Relaxed crystal structures

Br2O (I41/amd), relaxed in r2SCAN+D4:
{"group": "I4_1/amd", "origin": 2, "cell": {"a": 7.893, "c": 9.231}, "sites": [["O", "8e", 0, 0.25, 0.092], ["Br", "16h", 0, 0.4508, 0.2018]]}

Si2OBr6 (R-3), relaxed in r2SCAN+D4:
{"group": "R-3", "cell": {"a": 11.365, "c": 8.209}, "sites": [["O", "3a", 0, 0, 0], ["Si", "6c", 0, 0, 0.1959], ["Br", "18f", 0.1878, 0.1763, 0.2823]]}

AuOBr (C2/c), relaxed in r2SCAN+D4:
{"group": "C2/c", "cell": {"a": 18.047, "b": 4.138, "c": 6.834, "beta": 93.05}, "sites": [["Au", "8f", 0.3028, 0.4933, 0.113], ["O", "8f", 0.2016, 0.2578, 0.1413], ["Br", "8f", 0.4194, 0.7373, 0.052]]}
